Relaxed structures: amorphous Al36La36Hf22Ti6 oxide

A learned potential made each cell by melting and quenching, and DFT then relaxed it at 0 K.

A cell of the glass, with its volume free (Al14Hf8La14O62Ti2), relaxed in r2SCAN+rVV10:
100
Lattice="11.1528 0 0 0 11.1528 0 0 0 11.1528" pbc="T T T"
Al 1.822 11.037 0.203
O 3.414 7.461 0.284
Al 7.15 4.248 0.537
Al 0.062 2.629 0.561
La 3.75 5.117 0.774
La 8.251 7.948 0.859
O 1.455 9.237 0.896
O 5.619 9.162 0.882
O 0.516 0.984 1.029
O 6.093 2.943 1.043
O 1.461 5.728 1.121
Ti 3.76 9.002 1.094
Hf 4.248 1.428 1.267
O 9.765 9.992 1.336
O 3.092 11.009 1.73
Ti 11.14 9.025 1.93
O 3.363 3.05 2.037
O 10.775 3.633 1.988
O 7.654 5.053 2.035
O 10.563 7.305 2.117
Hf 0.205 5.465 2.604
O 4.862 6.173 2.612
O 5.592 0.902 2.741
Al 6.532 2.354 2.656
O 8.278 2.325 2.788
O 3.683 8.673 2.924
La 10.228 0.942 3.084
Al 6.255 5.308 3.123
O 7.848 7.897 3.146
O 0.325 9.848 3.522
O 5.915 3.656 3.68
La 6.499 9.986 3.784
O 8.689 10.632 3.841
Hf 8.684 3.862 4.005
O 1.508 5.33 4.068
O 9.73 5.722 4.147
Hf 3.992 7.177 4.296
La 2.582 10.471 4.308
La 2.955 3.397 4.385
O 1.343 1.436 4.459
Al 8.345 6.885 4.473
O 7.208 5.526 4.651
O 10.296 3.144 4.845
O 5.596 7.973 5.005
O 4.363 5.355 5.113
O 4.64 10.783 5.188
O 2.665 8.264 5.392
La 10.077 9.524 5.415
O 7.611 2.975 5.487
Hf 5.896 4.299 5.933
O 4.64 2.82 6.012
O 8.486 7.695 6.018
O 9.632 0.835 6.058
Hf 0.326 1.701 6.217
La 0.158 5.197 6.209
O 7.217 10.374 6.293
O 1.578 3.39 6.436
O 0.907 10.681 6.388
O 0.053 7.643 6.479
Al 1.757 7.872 6.82
La 5.364 0.832 6.95
Al 8.383 2.772 7.053
La 6.304 8.398 7.143
Al 8.481 0.068 7.155
O 2.216 6.201 7.196
O 10.025 3.187 7.572
O 7.453 4.212 7.58
O 5.178 5.352 7.676
O 7.748 1.412 7.958
O 9.449 10.056 8.021
O 0.936 1.398 8.107
Al 3.658 6.137 8.175
Al 1.39 10.774 8.158
O 3.213 10.977 8.169
O 4.255 7.777 8.302
O 1.857 8.837 8.311
La 9.624 7.718 8.376
La 2.479 3.067 8.725
O 10.729 5.635 8.735
O 4.509 2.029 8.778
O 7.403 7.098 8.86
Al 3.604 9.315 8.853
O 5.407 10.052 8.934
Hf 6.696 5.325 9.059
Hf 10.052 3.876 9.459
O 3.092 5.302 9.609
Al 4.09 0.55 9.689
O 0.799 10.669 9.87
O 8.266 4.506 10.296
La 9.74 11.085 10.318
O 0.692 3.618 10.378
La 1.231 7.131 10.461
O 3.372 9.999 10.505
O 10.176 7.919 10.576
O 7.795 9.761 10.566
Al 6.114 10.144 10.61
O 2.857 1.369 10.742
O 9.728 2.271 10.754
O 5.408 0.567 10.938
O 5.932 5.293 10.892

A cell of the glass, with its volume free (Al13Hf8La13O61Ti3), relaxed in r2SCAN+rVV10:
98
Lattice="10.9419 0 0 0 10.9419 0 0 0 10.9419" pbc="T T T"
O 5.027 8.498 0.237
La 5.334 0.323 0.336
La 5.537 4.719 0.419
O 7.461 9.708 0.527
O 1.819 2.304 0.601
Hf 10.803 2.952 0.558
O 7.66 5.724 0.614
O 10.456 0.993 0.68
O 10.229 5.046 0.936
O 2.332 7.745 1.08
Hf 8.781 0.117 1.273
La 1.375 10.602 1.338
O 4.979 2.546 1.514
La 7.101 7.85 1.631
Al 3.914 8.337 1.584
O 8.906 2.892 1.69
O 3.678 10.176 1.666
Ti 8.612 5.03 2.008
O 4.824 6.496 1.975
O 10.153 9.409 2.065
O 6.949 0.849 2.288
La 0.461 7.096 2.328
O 6.852 4.259 2.644
O 0.315 2.773 2.697
O 1.945 5.24 2.682
La 2.786 3.014 2.755
O 8.846 6.636 2.783
Ti 6.214 2.563 2.884
O 2.493 0.869 3.34
O 4.734 8.603 3.258
O 9.403 0.599 3.36
Ti 9.611 2.574 3.354
O 1.802 9.045 3.529
O 7.799 9.516 3.468
Al 4.714 6.889 3.69
Al 9.586 9.804 3.691
O 9.319 4.277 3.931
Hf 3.483 10.203 3.92
Al 7.225 0.278 4.025
O 4.998 2.945 4.233
O 7.557 2.153 4.401
Al 2.061 5.502 4.38
O 5.377 0.278 4.453
O 0.562 6.333 4.746
O 6.045 6.494 4.713
O 3.314 6.699 4.745
O 2.685 4.103 5.165
La 7.312 4.545 5.176
O 10.071 9.088 5.198
Al 4.881 1.647 5.468
La 7.381 8.401 5.659
O 7.809 10.922 5.685
La 1.514 8.262 5.818
O 3.193 9.777 5.877
O 3.339 1.575 6.283
Al 7.823 1.562 6.465
O 8.348 6.333 6.514
Al 2.508 3.091 6.569
O 6.069 2.124 6.736
O 8.95 3.003 6.65
O 10.652 0.49 6.754
O 0.769 3.32 6.842
La 10.592 5.36 6.753
Al 9.986 9.85 6.817
La 4.178 6.135 6.93
O 6.192 4.785 7.288
O 6.04 7.612 7.334
O 1.787 6.218 7.387
O 8.546 9.252 7.569
Hf 10.47 2.065 7.849
O 0.305 8.992 7.774
O 3.703 3.673 7.888
Al 5.509 3.299 7.984
O 8.292 1.06 8.177
La 2.774 10.732 8.183
Hf 7.391 6.239 8.356
O 3.539 8.146 8.433
O 1.349 1.702 8.732
O 9.211 5.539 8.902
O 5.849 10.232 9.082
Hf 5.373 8.279 9.231
Hf 7.942 10.034 9.322
O 6.497 3.169 9.439
O 5.449 6.156 9.412
Al 7.978 2.224 9.513
O 7.439 7.938 9.532
Al 0.141 8.939 9.554
O 3.878 1.399 9.69
O 9.63 2.8 9.707
Hf 2.598 2.926 9.793
O 0.804 4.397 9.934
La 2.44 6.594 9.94
O 1.623 9.761 10.044
O 9.739 9.877 10.144
Al 10.395 5.58 10.167
O 0.123 7.231 10.207
O 3.408 4.565 10.627
O 7.713 0.963 10.653

A cell of the glass, with its volume free (Al14Hf9La14O64Ti2), relaxed in r2SCAN+rVV10:
103
Lattice="11.2431 0 0 0 11.2431 0 0 0 11.2431" pbc="T T T"
Hf 5.261 10.722 0.047
O 6.766 6.178 0.067
La 10.743 6.935 0.108
O 6.314 8.973 0.1
O 10.725 2.761 0.24
O 0.897 0.13 0.309
O 3.531 0.598 0.331
Al 2.818 7.864 0.564
O 4.239 6.834 0.687
La 1.952 2.303 1.045
O 1.741 4.94 0.952
La 5.408 3.939 1.262
O 10.051 9.827 1.277
Al 7.434 6.508 1.673
O 8.941 7.374 1.722
La 9.567 3.701 2.028
La 7.728 9.66 2.046
O 5.414 10.644 1.953
O 8.991 1.244 2.101
O 2.098 8.176 2.072
O 7.634 4.952 2.4
O 6.397 2.198 2.505
O 3.662 2.934 2.502
O 10.915 5.812 2.577
O 6.4 7.513 2.641
Al 1.244 5.015 2.663
La 0.728 10.072 2.672
O 0.63 3.295 3.045
O 2.116 0.811 3.185
La 4.166 7.277 3.24
O 4.98 5.082 3.34
Ti 7.797 1.542 3.422
La 4.641 0.785 3.601
Hf 9.707 7.158 3.685
O 2.475 5.351 3.888
Al 3.774 3.884 4.022
O 7.05 0.029 4.122
O 11.221 8.266 4.142
O 8.508 8.714 4.119
O 10.958 0.32 4.349
O 8.593 2.922 4.372
O 4.703 9.167 4.444
Hf 1.117 1.904 4.453
La 6.916 5.04 4.697
O 5.139 2.901 4.842
O 1.963 9.592 5.1
O 2.558 3.057 5.18
O 9.169 6.002 5.196
La 6.808 9.183 5.519
Al 0.727 8.523 5.696
Al 3.566 9.562 5.717
O 6.277 6.999 6.04
Al 10.737 11.192 6.037
O 4.353 11.099 6.108
O 4.563 4.974 6.435
O 0.687 1.217 6.522
Al 5.282 3.359 6.521
La 2.182 5.236 6.468
O 9.15 0.402 6.592
O 0.718 7.041 6.594
O 7.002 3.708 6.694
O 10.955 9.572 6.749
La 9.055 2.766 6.81
O 0.184 3.866 6.859
O 3.583 8.327 6.958
La 9.901 6.165 7.519
O 4.587 2.24 7.626
O 6.848 10.486 7.676
Hf 5.527 6.262 7.806
Hf 5.125 0.263 7.868
Ti 1.014 2.496 7.905
Al 8.415 11.174 8.119
O 2.434 3.735 8.438
O 7.548 6.386 8.397
O 3.175 6.216 8.539
Al 10.917 9.29 8.546
O 9.152 4.196 8.748
O 7.986 1.489 8.799
Hf 3.138 8.26 8.885
O 4.025 10.315 8.923
O 10.898 2.303 8.991
O 1.37 9.53 9.019
O 2.379 1.385 9.105
O 5.674 4.679 9.077
O 10.37 7.745 9.138
O 9.704 10.455 9.063
Al 3.775 2.595 9.208
O 5.099 7.664 9.273
O 0.395 5.033 9.7
O 5.248 1.338 9.787
Hf 7.548 4.935 9.805
Al 10.385 3.813 10.055
Hf 2.322 5.15 10.118
Al 6.939 1.695 10.184
Hf 2.308 10.964 10.223
O 1.883 7.202 10.493
O 3.549 3.537 10.729
Al 5.591 7.469 10.946
O 7.204 3.216 10.96
O 3.421 9.267 10.952
O 9.373 5.065 11.1
O 7.204 0.256 11.167
La 9.837 0.474 11.181

A cell of the glass, with its volume free (Al14Hf8La14O62Ti2), relaxed in r2SCAN+rVV10:
100
Lattice="11.0726 0 0 0 11.0726 0 0 0 11.0726" pbc="T T T"
Al 9.245 5.134 0.139
O 7.615 8.966 0.133
O 10.467 3.855 0.341
Hf 2.648 10.494 0.513
O 2.749 1.533 0.591
La 10.976 1.617 0.686
O 6.57 3.381 0.651
O 6.026 7.031 0.708
O 8.606 0.809 0.757
Hf 5.583 9.065 0.88
O 4.216 4.657 1.183
La 1.153 7.217 1.232
O 8.313 5.342 1.623
La 4.982 1.885 1.702
Hf 6.247 5.204 1.707
O 1.109 10.932 1.833
O 4.13 10.395 1.867
La 8.275 7.766 2.387
Al 8.546 0.464 2.465
O 9.289 9.915 2.485
O 3.025 7.009 2.575
O 10.798 6.113 2.804
O 6.263 9.153 2.785
O 10.013 1.444 2.875
O 6.924 0.726 3.103
O 5.733 3.765 3.056
O 0.682 8.59 3.28
O 3.625 2.289 3.423
La 3.357 4.893 3.442
O 6.393 6.33 3.439
La 9.831 4.057 3.494
Hf 11.044 10.486 3.455
La 3.082 8.833 3.931
Al 6.151 10.475 3.957
O 1.357 3.864 4.083
O 9.043 7.634 4.502
Hf 11.007 7.071 4.597
Al 6.201 3.714 4.704
O 4.516 10.882 4.722
Al 3.952 1.501 4.911
O 7.895 3.978 4.903
O 1.349 10.691 4.949
O 9.585 10.779 4.944
Al 5.886 6.591 5.141
O 1.913 6.701 5.17
O 4.872 8.021 5.226
O 5.046 4.971 5.342
O 10.546 2.602 5.355
O 5.544 2.234 5.506
O 10.394 5.36 5.476
O 6.75 10.001 5.544
Ti 1.208 3.141 5.665
Al 9.717 1.158 5.802
O 2.783 2.19 6.065
O 11.06 8.545 6.149
La 8.637 8.941 6.332
Al 1.258 9.741 6.431
O 6.91 6.713 6.563
O 2.986 9.311 6.604
Hf 4.996 9.572 6.557
O 8.234 1.49 6.727
Al 1.89 6.195 6.831
Al 6.503 1.748 6.932
La 8.625 5.045 6.892
O 1.603 4.414 6.984
O 10.623 0.928 7.296
La 4.149 4.117 7.475
O 5.512 0.418 7.609
O 3.47 6.255 7.606
O 6.498 3.391 7.665
O 0.905 6.787 8.181
O 8.911 7.051 8.173
O 1.03 9.98 8.181
O 5.274 8.768 8.346
Ti 9.215 1.745 8.416
O 9.793 3.385 8.43
Al 0.499 0.463 8.679
O 8.496 9.741 8.667
La 2.933 8.22 9.004
La 6.845 7.177 9.196
La 10.481 8.308 9.208
Al 5.004 0.405 9.303
O 7.595 1.611 9.355
O 1.274 1.826 9.395
La 0.719 4.671 9.397
O 3.306 0.061 9.63
O 5.238 5.064 9.608
O 10.082 0.537 9.725
O 4.807 2.151 9.676
O 2.861 3.777 9.741
Hf 6.61 3.484 9.781
O 8.013 4.948 9.907
Al 2.956 1.982 9.978
Hf 7.98 10.756 10.319
O 2.422 6.208 10.536
Al 3.741 5.058 10.63
O 5.933 10.81 10.648
O 10.312 6.499 10.796
O 1.224 9.13 10.818
O 3.844 8.791 11.029

A cell of the glass, with its volume free (Al14Hf9La14O64Ti2), relaxed in r2SCAN+rVV10:
103
Lattice="11.1872 0 0 0 11.1872 0 0 0 11.1872" pbc="T T T"
O 8.804 1.452 0.01
O 9.841 9.587 0.024
O 4.25 3.593 0.065
O 0.964 8.627 0.121
O 3.41 0.876 0.294
O 9.915 7.105 0.384
O 0.606 0.304 0.543
O 6.067 1.415 0.451
O 7.015 10.071 0.514
Ti 5.979 5.663 0.829
O 9.866 4.33 0.866
O 1.24 5.91 0.947
O 4.161 9.025 0.852
Al 4.533 2.076 0.95
Hf 10.532 2.443 0.966
Hf 8.308 8.524 0.989
Al 0.1 9.878 1.002
O 4.271 6.21 1.249
Hf 7.742 0.566 1.479
O 6.782 7.197 1.473
O 1.128 2.667 1.781
O 6.62 4.29 1.754
La 2.678 4.454 1.866
Hf 10.776 6.099 2.021
O 8.743 10.183 2.306
O 9.447 1.669 2.51
La 2.151 0.636 2.603
O 3.981 2.295 2.589
O 9.232 7.462 2.672
O 0.332 9.88 2.708
La 4.853 8.199 2.889
O 6.988 1.348 3.32
La 8.193 3.682 3.427
O 10.166 4.808 3.421
O 0.976 6.6 3.58
O 3.308 9.962 3.793
O 6.338 9.712 3.857
O 3.497 4.769 4.019
Al 8.474 7.447 4.215
La 9.785 10.946 4.191
Al 6.356 0.16 4.408
O 0.759 0.688 4.49
La 1.332 8.826 4.526
La 4.85 3.079 4.751
O 6.801 7.306 4.825
O 4.832 0.638 5.1
O 0.862 4.063 5.062
O 6.698 4.448 5.111
Hf 2.097 5.658 5.083
O 3.189 7.454 5.095
O 8.771 8.941 5.088
Al 10.447 4.984 5.22
O 9.008 6.166 5.298
Al 4.019 10.3 5.403
O 9.443 3.556 5.692
Al 6.905 9.053 5.667
O 7.236 10.974 5.938
Al 7.021 5.91 6.049
O 5.115 9.105 6.119
La 0.95 2.106 6.232
O 0.284 6.213 6.339
O 0.051 9.482 6.312
O 3.246 2.462 6.353
O 2.725 9.879 6.496
O 2.81 5.692 6.988
O 5.527 6.446 7.03
Hf 3.897 7.62 7.039
O 7.046 2.294 7.116
Al 8.663 2.896 7.077
La 9.718 7.806 7.11
Al 6.601 0.6 7.393
O 7.42 8.611 7.39
O 9.98 1.752 7.553
O 7.937 5.965 7.703
Al 3.98 2.129 7.874
Hf 1.361 9.729 7.949
O 4.965 0.716 8.109
O 0.474 4.103 8.066
Ti 1.286 5.793 8.149
O 2.1 7.771 8.235
O 0.848 0.452 8.355
O 4.866 3.519 8.56
Hf 6.632 7.272 8.672
Al 10.598 2.943 8.769
O 8.897 3.533 8.82
O 10.745 9.178 8.873
O 7.373 0.339 8.952
O 4.799 8.125 9.018
O 2.726 2.376 9.153
O 10.993 6.642 9.181
La 9.553 0.012 9.388
O 2.531 5.321 9.579
O 2.623 10.253 9.589
La 6.726 2.731 9.711
Al 3.538 3.914 9.662
Hf 1.825 0.832 10.145
La 9.025 5.551 10.101
O 8.002 7.835 10.07
O 0.022 2.216 10.194
O 6.537 5.476 10.239
Al 10.76 8.114 10.316
La 5.057 10.374 10.368
La 2.885 7.516 10.767

A cell of the glass, with its volume free (Al13Hf8La13O61Ti3), relaxed in r2SCAN+rVV10:
98
Lattice="10.9674 0 0 0 10.9674 0 0 0 10.9674" pbc="T T T"
La 7.013 5.106 0.206
Hf 0.407 5.665 0.171
O 9.3 6.025 0.318
O 0.631 1.053 0.407
O 0.689 3.666 0.366
O 5.901 7.772 0.357
O 4.073 10.365 0.514
Al 3.842 4.733 0.707
O 2.416 5.757 0.715
Ti 10.33 2.308 0.82
O 3.179 3.129 0.87
O 9.009 8.934 0.956
O 9.301 0.77 1.384
O 7.165 3.103 1.42
O 3.092 8.213 1.773
O 5.062 5.146 1.85
O 0.23 6.643 1.915
La 2.019 10.268 1.876
Hf 9.275 7.246 1.965
O 6.887 0.407 2.185
La 5.516 9.386 2.307
Hf 1.769 3.082 2.422
O 7.515 6.268 2.399
O 10.611 3.084 2.529
Al 6.753 2.073 2.808
O 2.309 1.347 2.899
Al 5.931 5.999 3.062
La 2.293 6.721 3.244
O 10.703 10.126 3.214
Hf 8.833 0.103 3.314
O 2.924 4.276 3.547
O 3.83 10.146 3.547
O 5.237 2.301 3.594
O 5.058 7.404 3.695
O 8.19 1.993 3.863
O 7.8 9.411 3.899
O 9.45 7.034 4.002
Al 4.505 3.73 4.225
La 9.473 4.004 4.506
O 5.615 5.058 4.537
O 0.439 5.33 4.666
O 1.048 8.156 4.694
O 0.997 2.549 4.79
Al 8.365 8.107 4.922
Al 0.089 9.675 4.933
La 3.474 0.755 4.971
O 9.829 0.322 5.266
Al 10.788 6.919 5.337
O 7.095 7.099 5.631
O 3.076 6.354 5.724
Hf 4.999 6.924 5.651
O 3.934 3.082 5.765
O 9.787 8.678 5.86
Ti 0.194 1.538 5.978
O 1.202 10.686 6.018
La 1.925 4.293 6.26
O 9.361 5.978 6.387
O 4.191 8.554 6.538
O 10.024 2.867 6.601
O 7.641 3.993 6.725
O 5.018 0.356 6.755
O 0.774 6.717 6.944
Ti 7.478 5.757 6.968
Al 2.445 7.587 7.074
O 5.539 5.708 7.344
O 6.985 9.182 7.397
Al 5.3 9.703 7.362
La 8.867 10.46 7.446
O 1.313 1.706 7.489
La 5.617 2.521 7.516
Al 1.483 10.803 7.888
O 7.851 1.505 7.959
O 1.764 8.977 8.023
Hf 10.163 6.411 8.25
O 3.385 3.876 8.282
Hf 8.871 3.193 8.37
O 3.241 6.757 8.426
Al 4.241 5.371 8.55
O 8.02 6.232 8.633
O 9.748 8.33 8.854
O 10.913 10.593 8.856
O 10.413 4.577 8.956
O 2.681 0.241 9.128
O 5.015 9.523 9.106
Al 0.505 8.719 9.27
O 7.138 3.589 9.387
O 5.019 1.503 9.619
O 0.73 6.925 9.639
La 2.217 2.436 9.742
La 7.359 8.403 9.734
Al 4.236 10.917 9.844
O 8.312 10.521 9.89
O 9.404 2.33 10.188
O 4.726 5.291 10.226
La 3.645 7.832 10.588
La 7.114 1.443 10.71
Hf 10.054 10.44 10.918
O 0.734 9.249 10.951
